Relaxed point defects in SnGe4O9 (C2)

Each is one defect in a periodic cell, named by the atoms that it adds and removes. Nearby atoms may have rearranged, and its site needn't be the most stable one. Unless it was free, the lattice is the bulk crystal's, which may come from another functional.

One O vacancy (Ge20O44Sn5, charge +2), loosely relaxed in r2SCAN:
69
Lattice="0.254 -5.7523 -8.4345 0.254 5.7523 -8.4345 9.3578 0 -4.1571" pbc="T T T"
O 5.457 0.992 -17.404
Sn 7.554 0.271 -17.045
Sn 0.705 -0.173 -16.609
O 2.96 1.036 -16.377
O 6.948 -2.043 -16.16
Ge 5.252 -2.151 -15.658
Ge 8.878 3.405 -15.384
O 8.905 -3.518 -15.215
O 4.884 2.139 -15.123
O 2.309 -0.987 -14.945
O 5.084 -0.525 -14.922
Ge 3.52 0.394 -14.832
O 8.982 -0.747 -14.623
O 8.758 2.151 -14.185
Ge 8.571 -2.334 -13.977
Ge 4.87 3.373 -13.848
O 6.887 -2.088 -13.364
O 3.502 0.918 -13.158
Sn 5.952 -0.055 -12.653
Ge 2.195 2.181 -12.663
O 9.48 -2.852 -12.567
O 2.136 -2.685 -12.642
O 5.932 2.852 -12.537
Ge 6.062 -3.443 -12.381
O 0.913 0.974 -12.119
O 8.385 0.987 -11.99
O 4.889 -1.966 -11.933
O 8.586 3.735 -11.816
Ge 3.239 -2.317 -11.325
Ge 6.927 3.477 -11.22
O 3.042 2.155 -10.998
O 6.899 -3.512 -10.776
Ge 4.725 -5.432 -10.555
Ge 1.125 0.177 -10.583
O 3.265 5.065 -10.629
O 2.648 -0.84 -10.502
O 6.258 5 -10.538
O 7.072 -0.726 -10.399
Ge 8.588 0.23 -10.441
O 3.232 -3.63 -10.154
O 7.011 2.267 -9.957
Ge 2.901 3.48 -9.887
Ge 6.61 -2.228 -9.602
O 1.338 3.717 -9.059
O 4.972 -1.958 -9.003
O 1.497 0.92 -9.022
O 8.827 0.854 -8.821
O 4.15 3.191 -8.698
Sn 3.619 0.006 -8.508
Ge 3.897 -3.385 -8.427
Ge 0.279 2.229 -8.383
O 7.502 -2.891 -8.224
Ge 7.566 2.08 -8.23
O 2.754 -1.967 -7.826
O 6.235 1.044 -7.606
Ge 1.171 -2.375 -7.097
O 1.225 2.046 -6.77
O 0.665 -0.865 -6.284
O 8.12 -0.797 -6.241
Ge 6.597 0.101 -6.159
O 5.117 -0.855 -6.138
O 4.062 2.614 -6.042
O 1.12 -3.654 -5.908
Ge 2.314 3.099 -5.923
O 2.98 -2.062 -4.827
O 6.878 1.068 -4.732
Sn 1.793 -0.158 -4.29
O 4.456 1.122 -3.685
O 0.834 -2.026 -3.563

One O vacancy (Ge20O44Sn5), loosely relaxed in r2SCAN:
69
Lattice="0.254 -5.7523 -8.4345 0.254 5.7523 -8.4345 9.3578 0 -4.1571" pbc="T T T"
O 5.38 1.03 -17.473
O 9.077 -1.952 -17.31
Sn 7.996 -0.091 -16.614
O 2.912 0.927 -16.392
O 6.896 -2.045 -16.12
Ge 8.859 3.483 -15.485
O 4.939 2.149 -15.224
O 8.981 -3.436 -14.932
O 4.697 -0.879 -14.811
O 1.743 -0.796 -14.838
Ge 3.277 0.195 -14.843
O 9.251 -0.674 -14.657
O 8.941 2.145 -14.347
Ge 4.86 3.328 -13.935
Ge 8.901 -2.174 -13.69
O 3.349 1.047 -13.316
O 7.158 -1.982 -13.196
Ge 2.041 2.29 -12.89
O 2.442 -2.725 -12.779
Sn 6.072 -0.17 -12.59
Ge 6.022 -3.502 -12.543
O 5.819 2.852 -12.52
O 0.88 0.943 -12.283
O 8.327 0.981 -12.106
O 8.503 3.744 -12.011
O 4.951 -2.004 -11.904
Ge 3.277 -2.256 -11.308
Ge 6.941 3.351 -11.247
O 2.725 2.084 -11.007
O 6.957 -3.463 -10.925
O 2.795 -0.669 -10.598
Ge 1.363 0.483 -10.626
O 3.475 4.832 -10.581
Ge 4.933 -5.635 -10.514
O 7.068 -0.668 -10.428
Ge 8.5 0.482 -10.402
O 6.392 4.831 -10.445
O 2.909 -3.465 -10.105
O 7.141 2.084 -10.02
Ge 2.926 3.351 -9.78
Ge 6.587 -2.257 -9.72
O 4.913 -2.004 -9.122
O 1.363 3.744 -9.017
O 1.538 0.98 -8.922
O 8.987 0.942 -8.745
Ge 3.843 -3.501 -8.487
O 4.05 2.854 -8.509
Sn 3.792 -0.169 -8.438
Ge 0.254 2.251 -8.435
Sn 0.257 5.654 -8.435
O 7.423 -2.724 -8.249
Ge 7.826 2.29 -8.137
O 2.707 -1.982 -7.833
O 6.518 1.048 -7.71
Ge 0.963 -2.175 -7.339
Ge 5.007 3.329 -7.091
O 0.924 2.146 -6.681
O 0.609 -0.676 -6.37
O 5.175 -0.883 -6.218
O 8.129 -0.796 -6.191
Ge 6.594 0.191 -6.186
O 0.891 -3.438 -6.098
O 4.92 2.153 -5.802
Ge 1.008 3.485 -5.544
O 2.971 -2.045 -4.907
O 6.954 0.928 -4.639
Sn 1.87 -0.089 -4.413
O 0.789 -1.953 -3.72
O 4.487 1.027 -3.556

One O vacancy (Ge20O44Sn5, charge -2), loosely relaxed in r2SCAN:
69
Lattice="0.254 -5.7523 -8.4345 0.254 5.7523 -8.4345 9.3578 0 -4.1571" pbc="T T T"
O 8.891 -2.024 -17.501
O 5.469 1.093 -17.398
Sn 7.92 -0.15 -16.762
O 6.665 -1.933 -16.346
O 2.997 0.861 -16.342
Ge 8.94 3.462 -15.453
Ge 5.163 -2.214 -15.43
O 4.924 2.166 -15.124
O 9.035 -0.849 -14.863
O 1.675 -0.706 -14.676
O 4.629 -0.719 -14.641
Ge 3.105 0.449 -14.617
O 1.905 2.024 -14.229
O 8.698 2.249 -14.224
Ge 8.822 -2.541 -13.889
O 7.054 -2.055 -13.29
O 3.62 0.848 -12.947
O 6.108 3.014 -12.817
Sn 5.907 -0.132 -12.732
Ge 5.998 -3.482 -12.63
O 2.164 -2.769 -12.635
Ge 2.426 2.237 -12.467
O 4.851 -1.985 -11.982
O 8.415 0.978 -12.01
O 1.052 1.077 -11.993
O 8.581 3.797 -11.894
Ge 6.9 3.525 -11.355
Ge 3.233 -2.328 -11.312
O 6.799 -3.573 -10.934
O 3.258 2.262 -10.836
O 6.402 5.046 -10.593
Ge 4.934 -5.426 -10.514
O 2.682 -0.825 -10.534
O 7.188 -0.827 -10.491
Ge 1.169 0.135 -10.527
Ge 8.698 0.134 -10.5
O 3.467 5.046 -10.431
O 6.609 2.261 -10.193
O 3.065 -3.573 -10.095
Ge 6.633 -2.33 -9.716
Ge 2.968 3.525 -9.672
O 1.285 3.797 -9.135
O 5.014 -1.985 -9.048
O 1.453 0.979 -9.018
O 8.816 1.078 -9.035
Ge 7.441 2.236 -8.56
Ge 3.866 -3.48 -8.4
O 7.698 -2.773 -8.389
Ge 0.255 2.258 -8.435
Sn 0.256 5.659 -8.437
Sn 3.956 -0.132 -8.297
O 3.759 3.013 -8.209
O 6.247 0.848 -8.08
O 2.809 -2.053 -7.741
Ge 1.043 -2.54 -7.139
O 7.962 2.024 -6.799
O 1.169 2.251 -6.803
O 5.241 -0.722 -6.389
O 8.194 -0.708 -6.352
Ge 6.763 0.445 -6.412
O 0.835 -0.847 -6.164
O 4.935 2.166 -5.903
Ge 4.702 -2.214 -5.596
Ge 0.925 3.465 -5.575
O 3.2 -1.932 -4.682
O 6.868 0.86 -4.688
Sn 1.943 -0.148 -4.263
O 4.398 1.09 -3.631
O 0.973 -2.025 -3.528

One O vacancy (Ge20O44Sn5, charge -1, atomic moments summing to 0.8 μB), loosely relaxed in r2SCAN:
69
Lattice="0.254 -5.7523 -8.4345 0.254 5.7523 -8.4345 9.3578 0 -4.1571" pbc="T T T"
O 8.919 -2.015 -17.485
O 5.464 1.077 -17.402
Sn 7.901 -0.15 -16.766
O 2.984 0.894 -16.37
O 6.715 -1.948 -16.285
Ge 5.166 -2.223 -15.445
Ge 8.927 3.448 -15.444
O 4.909 2.185 -15.139
O 9.127 -0.91 -14.793
O 1.678 -0.729 -14.72
O 4.625 -0.721 -14.665
Ge 3.099 0.423 -14.674
O 1.76 2.05 -14.308
O 8.692 2.227 -14.221
Ge 8.764 -2.479 -13.823
O 7.067 -2.021 -13.242
O 3.558 0.9 -13.028
O 6.058 3.003 -12.76
O 2.187 -2.781 -12.653
Sn 5.855 -0.098 -12.711
Ge 5.983 -3.471 -12.608
Ge 2.353 2.258 -12.531
O 4.856 -1.985 -11.989
O 8.391 0.974 -12.011
O 1.019 1.058 -12.019
O 8.578 3.774 -11.89
Ge 3.236 -2.324 -11.325
Ge 6.905 3.497 -11.318
O 6.808 -3.56 -10.927
O 3.219 2.254 -10.899
O 2.74 -0.792 -10.57
O 6.414 5.029 -10.553
Ge 4.934 -5.452 -10.514
O 7.128 -0.794 -10.456
Ge 1.218 0.145 -10.535
Ge 8.648 0.145 -10.492
O 3.455 5.029 -10.472
O 3.056 -3.559 -10.102
O 6.648 2.253 -10.129
Ge 6.629 -2.326 -9.703
Ge 2.962 3.497 -9.709
O 1.288 3.773 -9.139
O 5.009 -1.986 -9.04
O 1.475 0.975 -9.016
O 8.847 1.058 -9.009
Ge 7.514 2.258 -8.496
Ge 3.881 -3.47 -8.421
O 7.676 -2.784 -8.374
Ge 0.254 2.233 -8.435
Sn 0.257 5.611 -8.436
Sn 4.007 -0.098 -8.318
O 3.809 3.003 -8.267
O 6.308 0.902 -7.999
O 2.797 -2.02 -7.788
Ge 1.101 -2.48 -7.205
O 1.174 2.229 -6.806
O 8.109 2.05 -6.721
O 5.245 -0.725 -6.364
Ge 6.769 0.419 -6.355
O 8.191 -0.731 -6.31
O 0.74 -0.909 -6.236
O 4.95 2.186 -5.887
Ge 4.7 -2.223 -5.581
Ge 0.939 3.451 -5.585
O 3.152 -1.947 -4.741
O 6.881 0.894 -4.66
Sn 1.964 -0.149 -4.26
O 4.402 1.074 -3.627
O 0.946 -2.016 -3.546

One O vacancy (Ge20O44Sn5, charge +1, atomic moments summing to 0.8 μB), loosely relaxed in r2SCAN:
69
Lattice="0.254 -5.7523 -8.4345 0.254 5.7523 -8.4345 9.3578 0 -4.1571" pbc="T T T"
O 8.888 -1.914 -17.434
O 5.465 0.96 -17.322
Sn 7.883 -0.057 -16.754
Sn 0.619 -0.097 -16.75
O 2.942 0.937 -16.294
O 6.759 -1.956 -16.166
Ge 5.154 -2.274 -15.478
O 8.636 -3.613 -15.176
O 5.028 2.162 -15.131
O 1.692 -0.845 -14.74
O 4.664 -0.762 -14.678
Ge 3.142 0.23 -14.693
O 9.155 -0.841 -14.632
O 8.498 2.27 -14.429
Ge 8.593 -2.384 -13.921
O 6.978 -2.021 -13.255
O 3.486 0.923 -13.118
Ge 9.397 2.285 -12.892
Ge 5.877 -3.501 -12.669
Sn 5.808 -0.068 -12.696
O 6.069 3.023 -12.694
Ge 2.288 2.25 -12.584
O 2.11 -2.76 -12.526
O 8.356 1.045 -12.058
O 4.815 -1.991 -11.992
O 1.005 1.012 -12.008
O 8.646 3.652 -11.823
Ge 3.223 -2.317 -11.26
Ge 6.929 3.477 -11.245
O 6.603 -3.634 -10.942
O 3.176 2.192 -10.945
Ge 5.004 -5.438 -10.503
O 7.106 -0.751 -10.52
Ge 1.281 0.171 -10.497
Ge 8.618 0.192 -10.549
O 3.497 4.987 -10.504
O 6.501 5.056 -10.54
O 2.767 -0.796 -10.442
O 3.202 -3.614 -10.082
O 6.626 2.271 -10.036
Ge 6.61 -2.309 -9.801
Ge 2.936 3.445 -9.761
O 8.97 1.273 -9.193
O 1.271 3.734 -9.117
O 5.062 -1.996 -8.994
O 1.407 1.105 -8.993
O 7.833 -2.749 -8.632
Ge 3.956 -3.513 -8.369
O 0.257 -2.904 -8.422
Ge 7.572 2.332 -8.439
Sn 4.105 -0.1 -8.31
O 3.801 2.996 -8.311
O 6.438 0.929 -7.934
O 2.888 -2.026 -7.748
Ge 8.661 -2.254 -7.18
Ge 1.271 -2.361 -7.082
O 0.722 -0.816 -6.387
O 5.262 -0.768 -6.351
O 8.233 -0.73 -6.38
Ge 6.77 0.29 -6.327
O 1.238 -3.619 -5.857
O 4.786 2.171 -5.89
Ge 4.726 -2.275 -5.55
Ge 0.862 3.313 -5.53
O 3.129 -1.979 -4.811
O 6.905 1 -4.737
Sn 2.182 -0.095 -4.068
O 4.385 0.925 -3.687
O 0.993 -2.018 -3.512

One O vacancy (Ge20O44Sn5, charge +2), loosely relaxed in HSE06:
69
Lattice="0.254 -5.7523 -8.4345 0.254 5.7523 -8.4345 9.3578 0 -4.1571" pbc="T T T"
O 8.838 -1.761 -17.329
O 5.461 0.917 -17.348
Sn 7.885 0.225 -16.586
O 6.621 -1.89 -16.15
O 2.922 0.824 -16.232
Ge 5.08 -2.377 -15.444
O 8.719 -3.46 -15.249
O 5.106 2.123 -15.16
O 1.756 -1.241 -14.761
Ge 3.063 0.012 -14.693
O 4.616 -0.871 -14.624
O 9.136 -0.73 -14.574
O 8.52 2.296 -14.499
Ge 8.602 -2.301 -13.926
O 6.973 -1.998 -13.285
O 3.363 0.855 -13.192
Ge 9.378 2.332 -12.957
Sn 5.731 -0.094 -12.732
Ge 2.215 2.226 -12.661
Ge 5.936 -3.496 -12.608
O 5.991 2.916 -12.631
Sn 9.609 5.675 -12.58
O 2.207 -2.838 -12.454
O 8.351 1.068 -12.157
O 0.953 0.959 -12.054
O 4.824 -2.006 -11.946
O 8.606 3.678 -11.915
Ge 6.944 3.446 -11.268
Ge 3.276 -2.355 -11.149
O 6.799 -3.473 -10.977
O 3.058 2.13 -10.991
Ge 8.761 0.334 -10.638
O 6.494 4.997 -10.573
Ge 4.984 -5.579 -10.471
Ge 1.305 0.216 -10.503
O 3.506 4.877 -10.527
O 2.741 -0.821 -10.404
O 7.297 -0.595 -10.282
O 3.127 -3.646 -9.994
O 6.846 2.229 -10.024
Ge 6.663 -2.196 -9.808
Ge 2.891 3.361 -9.768
O 9.424 1.628 -9.56
O 1.238 3.76 -9.195
O 5.045 -1.998 -9.09
O 1.419 1.176 -9.022
O 0.284 -2.87 -8.476
O 7.694 -2.793 -8.524
Ge 3.942 -3.615 -8.334
Sn 4.023 -0.214 -8.331
Ge 7.449 2.539 -8.336
O 3.756 2.923 -8.314
O 6.473 1.029 -7.884
O 2.91 -2.111 -7.71
Ge 8.648 -2.181 -7.206
Ge 1.251 -2.353 -7.102
O 0.812 -0.742 -6.476
O 8.214 -0.668 -6.394
O 5.274 -0.832 -6.324
Ge 6.692 0.288 -6.314
O 1.084 -3.572 -5.867
O 4.811 2.1 -5.827
Ge 4.735 -2.354 -5.55
Ge 0.768 3.317 -5.21
O 3.123 -2.057 -4.854
O 6.953 1.012 -4.751
Sn 2.248 -0.139 -4.12
O 0.954 -2 -3.597
O 4.448 0.962 -3.578

One O vacancy (Ge20O44Sn5, charge +1, atomic moments summing to 0.7 μB), relaxed in HSE06:
69
Lattice="0.254 -5.7523 -8.4345 0.254 5.7523 -8.4345 9.3578 0 -4.1571" pbc="T T T"
O 8.903 -1.915 -17.431
O 5.452 0.954 -17.341
Sn 0.637 -0.093 -16.744
Sn 7.86 -0.061 -16.74
O 2.955 0.936 -16.279
O 6.749 -1.971 -16.185
Ge 5.161 -2.296 -15.48
O 8.64 -3.591 -15.174
O 5.045 2.177 -15.15
O 1.729 -0.852 -14.746
O 4.681 -0.778 -14.685
Ge 3.177 0.22 -14.699
O 9.157 -0.834 -14.625
O 8.548 2.257 -14.449
Ge 8.598 -2.374 -13.92
O 6.984 -2.025 -13.256
O 3.488 0.942 -13.141
Ge 9.399 2.298 -12.895
Ge 5.883 -3.502 -12.661
Sn 5.814 -0.095 -12.689
O 6.054 3.01 -12.684
Ge 2.273 2.247 -12.597
O 2.124 -2.748 -12.505
O 4.806 -1.992 -12
O 1.018 0.983 -12.035
O 8.392 1.053 -12.044
O 8.625 3.667 -11.866
Ge 6.935 3.47 -11.253
Ge 3.233 -2.305 -11.235
O 6.624 -3.601 -10.955
O 3.144 2.194 -10.954
Ge 4.988 -5.474 -10.499
O 7.122 -0.749 -10.509
Ge 1.276 0.184 -10.505
Ge 8.619 0.212 -10.53
O 3.487 4.969 -10.507
O 6.478 5.03 -10.542
O 2.762 -0.785 -10.448
O 3.179 -3.59 -10.061
O 6.69 2.251 -10.052
Ge 6.616 -2.297 -9.803
Ge 2.928 3.432 -9.76
O 8.955 1.221 -9.137
O 1.277 3.735 -9.113
O 5.06 -1.99 -9.012
O 1.401 1.113 -9.011
O 7.787 -2.771 -8.603
Ge 3.956 -3.512 -8.373
O 0.259 -2.89 -8.425
Ge 7.581 2.32 -8.43
Sn 4.086 -0.117 -8.308
O 3.807 2.999 -8.318
O 6.411 0.964 -7.904
O 2.883 -2.032 -7.752
Ge 8.651 -2.244 -7.191
Ge 1.265 -2.344 -7.086
O 0.723 -0.799 -6.406
O 8.196 -0.737 -6.399
O 5.25 -0.781 -6.341
Ge 6.741 0.283 -6.32
O 1.221 -3.584 -5.856
O 4.779 2.178 -5.872
Ge 4.723 -2.289 -5.545
Ge 0.895 3.353 -5.491
O 3.136 -1.986 -4.807
O 6.891 0.99 -4.741
Sn 2.193 -0.106 -4.086
O 4.389 0.938 -3.655
O 0.974 -2.016 -3.531

One O vacancy (Ge20O44Sn5), loosely relaxed in HSE06:
69
Lattice="0.254 -5.7523 -8.4345 0.254 5.7523 -8.4345 9.3578 0 -4.1571" pbc="T T T"
O 8.971 -2.041 -17.493
O 5.445 0.995 -17.362
Sn 8.038 -0.187 -16.855
Sn 0.615 -0.084 -16.698
O 2.953 0.988 -16.279
O 6.807 -1.977 -16.172
Ge 5.204 -2.272 -15.487
O 5.053 2.207 -15.165
O 8.655 -3.605 -15.144
O 1.695 -0.797 -14.759
O 4.672 -0.762 -14.698
O 9.161 -0.827 -14.658
Ge 3.146 0.225 -14.713
O 8.632 2.236 -14.364
Ge 8.594 -2.357 -13.927
O 6.979 -2.008 -13.266
O 3.48 0.976 -13.165
Ge 9.472 2.317 -12.779
Ge 5.872 -3.486 -12.653
Sn 5.795 -0.099 -12.69
O 9.605 -2.833 -12.572
O 2.169 -2.743 -12.617
Ge 2.261 2.275 -12.604
O 5.949 2.966 -12.64
O 4.81 -1.982 -11.988
O 1.012 1.018 -12.023
O 8.402 1.087 -11.977
O 8.535 3.739 -11.961
Ge 3.188 -2.302 -11.299
Ge 6.911 3.438 -11.26
O 6.643 -3.61 -10.954
O 3.129 2.218 -10.954
Ge 4.982 -5.461 -10.503
O 2.749 -0.773 -10.491
O 7.146 -0.816 -10.54
Ge 1.275 0.212 -10.496
Ge 8.615 0.182 -10.495
O 3.471 4.997 -10.501
O 6.436 4.995 -10.545
O 3.15 -3.546 -10.074
O 6.712 2.215 -10.051
Ge 6.626 -2.33 -9.777
Ge 2.943 3.457 -9.754
O 1.311 3.75 -9.066
O 5.069 -1.974 -9.01
O 8.865 0.998 -8.981
O 1.427 1.082 -8.97
O 7.749 -2.794 -8.529
Ge 3.953 -3.485 -8.391
Ge 7.631 2.284 -8.43
O 3.887 3.014 -8.357
Sn 4.11 -0.093 -8.321
O 6.38 0.985 -7.869
O 2.889 -2.003 -7.755
Ge 1.278 -2.321 -7.086
Ge 8.642 -2.273 -7.13
O 0.757 -0.772 -6.4
O 8.163 -0.761 -6.358
O 5.23 -0.766 -6.312
Ge 6.731 0.285 -6.301
O 1.178 -3.551 -5.851
O 4.781 2.21 -5.872
Ge 0.99 3.152 -5.752
Ge 4.692 -2.285 -5.543
O 3.092 -1.967 -4.828
O 6.878 1.004 -4.727
Sn 2.112 -0.074 -4.091
O 4.381 0.96 -3.655
O 0.947 -1.994 -3.522

One O vacancy (Ge20O44Sn5, charge -1, atomic moments summing to 0.8 μB), loosely relaxed in HSE06:
69
Lattice="0.254 -5.7523 -8.4345 0.254 5.7523 -8.4345 9.3578 0 -4.1571" pbc="T T T"
O 8.962 -2.06 -17.53
O 5.491 0.992 -17.291
Sn 8.031 -0.2 -16.906
O 6.823 -1.963 -16.178
O 2.988 1.032 -16.249
Ge 5.201 -2.225 -15.526
Ge 8.922 3.431 -15.481
O 8.667 -3.619 -15.178
O 5.098 2.252 -15.116
O 1.728 -0.833 -14.751
O 9.188 -0.871 -14.719
O 4.698 -0.722 -14.716
Ge 3.144 0.226 -14.704
O 8.748 2.18 -14.284
Ge 8.608 -2.376 -13.959
O 7.01 -1.998 -13.262
O 3.491 1.003 -13.169
Ge 5.867 -3.458 -12.699
Sn 5.868 -0.054 -12.678
Ge 9.563 2.229 -12.617
Ge 2.261 2.286 -12.606
O 5.851 2.988 -12.56
O 2.067 -2.712 -12.457
O 4.826 -1.974 -12.032
O 8.305 0.914 -12.049
O 1.057 0.992 -12.034
O 8.426 3.846 -11.993
Ge 3.249 -2.324 -11.279
Ge 6.87 3.519 -11.239
O 3.141 2.297 -10.966
O 6.546 -3.646 -10.917
O 3.517 5.088 -10.562
Ge 4.99 -5.297 -10.507
O 7.127 -0.894 -10.509
O 2.819 -0.795 -10.467
Ge 8.585 0.123 -10.522
Ge 1.295 0.166 -10.518
O 6.389 5.057 -10.496
O 3.322 -3.603 -10.082
O 6.691 2.248 -10.066
Ge 2.953 3.576 -9.799
Ge 6.625 -2.382 -9.703
O 1.328 3.903 -9.2
O 5.07 -1.972 -8.969
O 1.522 0.936 -8.972
O 8.845 0.983 -9.033
Ge 7.627 2.274 -8.459
O 0.271 -2.826 -8.449
O 7.738 -2.841 -8.447
Sn 3.972 -0.075 -8.394
O 3.879 3.083 -8.396
Ge 4.008 -3.482 -8.329
Sn 0.297 5.595 -8.284
O 6.382 0.994 -7.886
O 2.884 -2.001 -7.771
Ge 1.277 -2.348 -7.094
O 0.745 -0.809 -6.395
O 8.13 -0.786 -6.349
O 5.202 -0.72 -6.265
Ge 6.713 0.285 -6.323
O 1.166 -3.57 -5.856
O 4.775 2.257 -5.915
Ge 1.033 3.122 -5.701
Ge 4.683 -2.237 -5.508
O 3.049 -1.94 -4.869
O 6.886 1.054 -4.766
Sn 2.097 -0.067 -4.099
O 4.39 0.988 -3.723
O 0.922 -1.993 -3.565

One O vacancy (Ge20O44Sn5, charge -2), loosely relaxed in HSE06:
69
Lattice="0.254 -5.7523 -8.4345 0.254 5.7523 -8.4345 9.3578 0 -4.1571" pbc="T T T"
O 5.487 1.005 -17.277
Sn 8.064 -0.247 -16.941
O 6.844 -1.989 -16.195
O 2.986 1.079 -16.212
Ge 5.206 -2.233 -15.56
Ge 8.922 3.4 -15.422
O 8.727 -3.611 -15.222
O 5.133 2.279 -15.099
O 1.757 -0.869 -14.767
O 4.721 -0.72 -14.785
O 9.188 -0.874 -14.729
Ge 3.171 0.191 -14.708
O 8.818 2.129 -14.248
Ge 8.612 -2.392 -13.987
O 7.023 -1.998 -13.267
O 3.474 1.038 -13.207
Ge 5.862 -3.465 -12.714
Sn 6.058 -0.035 -12.581
Ge 2.233 2.269 -12.628
Ge 9.587 2.163 -12.498
O 5.74 2.957 -12.469
O 1.912 -2.323 -12.207
O 8.224 0.626 -12.152
O 8.258 4.028 -12.104
O 4.832 -2.01 -12.048
O 1.069 0.947 -12.045
Ge 3.302 -2.284 -11.211
Ge 6.84 3.556 -11.232
O 3.09 2.307 -10.972
O 6.539 -3.675 -10.907
O 3.497 5.109 -10.596
Ge 4.957 -5.265 -10.5
O 7.112 -0.964 -10.457
Ge 1.316 0.126 -10.533
Ge 8.571 0.057 -10.541
O 2.931 -0.733 -10.384
O 6.299 5.027 -10.406
O 3.341 -3.62 -10.076
O 6.744 2.214 -10.117
Ge 2.933 3.608 -9.82
Ge 6.602 -2.449 -9.645
O 8.724 3.654 -9.164
O 1.327 3.976 -9.248
O 8.85 0.945 -9.074
O 5.047 -1.986 -8.962
O 1.573 0.823 -8.958
O 0.278 -2.816 -8.474
Ge 7.649 2.249 -8.486
O 7.704 -2.895 -8.374
Sn 3.777 -0.011 -8.408
O 3.895 3.077 -8.447
Ge 4.022 -3.469 -8.297
Sn 0.281 5.583 -8.261
O 6.398 1.005 -7.885
O 2.864 -2.001 -7.769
Ge 1.266 -2.383 -7.097
O 0.758 -0.834 -6.383
O 8.132 -0.781 -6.394
Ge 6.698 0.264 -6.331
O 5.213 -0.722 -6.171
O 4.767 2.265 -5.933
O 1.073 -3.572 -5.844
Ge 4.675 -2.243 -5.467
Ge 1.175 3.097 -5.546
O 3.006 -1.943 -4.901
O 6.913 1.103 -4.808
Sn 2.033 -0.117 -4.128
O 4.402 0.979 -3.739
O 0.888 -2.005 -3.594

One interstitial He atom (Ge16HeO36Sn4), relaxed in r2SCAN with the lattice free:
57
Lattice="-3.4519 -0.0859 -8.4702 -9.0539 5.6012 -4.2598 9.2112 5.8896 4.3126" pbc="T T T"
O -8.35 4.796 -10.585
Ge -9.846 5.805 -10.605
O -6.016 3.646 -9.134
O -9.523 6.524 -9.047
Sn -7.256 5.494 -8.476
O -4.564 6.698 -7.873
O -4.409 9.429 -7.804
Ge -2.4 3.352 -7.144
O -2.438 7.906 -6.754
O -2.941 4.871 -6.377
O -5.875 4.881 -6.311
Ge -4.43 5.906 -6.344
O -2.083 10.671 -6.275
O -2.493 2.151 -5.902
O -6.104 7.834 -5.903
O 1.333 7.954 -5.841
Ge -6.354 3.344 -5.582
Ge 1.049 3.457 -5.561
Ge -2.585 9.142 -5.549
O -0.575 3.696 -4.907
O -4.211 9.403 -4.899
O -4.075 6.613 -4.787
O 3.342 6.722 -4.731
Sn -1.709 5.579 -4.466
Ge -1.667 2.232 -4.217
O -5.374 2.901 -4.215
O 2.038 2.994 -4.204
Ge -5.283 7.922 -4.215
O -1.622 8.678 -4.171
Ge 2.144 8.031 -4.149
O -6.544 6.688 -3.661
O -2.758 3.756 -3.613
O 0.882 6.796 -3.609
O 0.998 9.51 -3.531
Ge -4.342 3.384 -2.899
Ge 3.047 3.457 -2.865
Ge -0.598 9.15 -2.849
O -0.818 2.218 -2.557
O -4.439 7.923 -2.564
O 3 8.015 -2.491
O -0.423 4.967 -2.093
O 2.513 4.974 -2.097
Ge 1.013 5.994 -2.087
He -2.543 6.447 -2.135
O -1.132 10.67 -2.089
O -0.654 7.938 -1.623
Ge -0.953 3.458 -1.354
O 1.234 9.495 -0.613
O 1.359 6.699 -0.525
Sn 3.665 5.681 -0.093
Sn 0.043 11.374 -0.071
O 0.035 2.972 0
Ge 0.163 8.012 0.058
O 2.645 3.824 0.642
O 6.285 6.89 0.646
O 4.984 5.083 2.197
Ge 6.432 6.108 2.179

In in place of one Ge atom (Ge19InO45Sn5, charge -1), loosely relaxed in r2SCAN:
70
Lattice="0.254 -5.7523 -8.4345 0.254 5.7523 -8.4345 9.3578 0 -4.1571" pbc="T T T"
O 8.884 -1.994 -17.497
O 5.558 0.923 -17.3
Sn 7.759 -0.025 -16.964
O 6.696 -1.899 -16.274
O 3.048 1.134 -16.202
Ge 8.923 3.449 -15.464
Ge 5.138 -2.19 -15.449
O 5.309 2.21 -15.095
O 9.048 -0.873 -14.753
O 1.734 -0.883 -14.72
O 4.586 -0.697 -14.67
Ge 2.983 0.381 -14.599
O 8.652 2.237 -14.254
O 1.635 1.76 -14.14
Ge 8.543 -2.391 -13.997
O 7.009 -2.004 -13.212
O 3.609 0.865 -12.985
Sn 5.75 0.043 -12.762
O 5.826 3.142 -12.658
Sn 9.468 5.638 -12.679
Ge 5.955 -3.472 -12.614
Ge 9.57 2.26 -12.621
O 2.096 -2.883 -12.538
Ge 2.345 2.168 -12.455
O 8.322 1.027 -12.074
O 4.811 -1.992 -12.03
O 8.484 3.81 -11.961
O 1.069 0.965 -11.904
Ge 3.253 -2.423 -11.294
Ge 6.831 3.582 -11.322
O 6.797 -3.565 -10.944
O 3.247 2.25 -10.865
Ge 4.802 -5.353 -10.492
O 7.146 -0.716 -10.519
Ge 8.642 0.266 -10.535
O 6.349 5.102 -10.524
O 2.656 -1 -10.417
Ge 1.207 0.058 -10.435
O 3.404 5.04 -10.429
O 6.616 2.296 -10.162
O 3.424 -3.693 -10.071
Ge 6.765 -2.26 -9.787
Ge 2.935 3.499 -9.692
O 1.253 3.738 -9.139
O 5.192 -1.993 -9.042
O 1.438 0.946 -8.954
O 8.81 1.114 -9.008
O 0.424 -3.01 -8.818
O 7.84 -2.781 -8.5
Ge 7.471 2.317 -8.543
Sn 4.153 -0.08 -8.413
Ge 4.173 -3.466 -8.291
O 3.775 3.003 -8.243
O 6.315 0.924 -8.032
O 3.245 -1.956 -7.634
In 1.359 -2.544 -7.123
O 8.089 2.078 -6.773
O 1.045 2.172 -6.776
O 8.175 -0.706 -6.355
O 5.228 -0.633 -6.356
Ge 6.737 0.45 -6.376
O 0.674 -0.831 -6.191
O 4.985 2.188 -5.921
Ge 4.647 -2.165 -5.654
Ge 0.908 3.376 -5.517
O 3.014 -2.037 -4.907
O 6.941 0.934 -4.689
Sn 1.855 -0.205 -4.362
O 4.43 1.018 -3.698
O 0.968 -2.06 -3.515
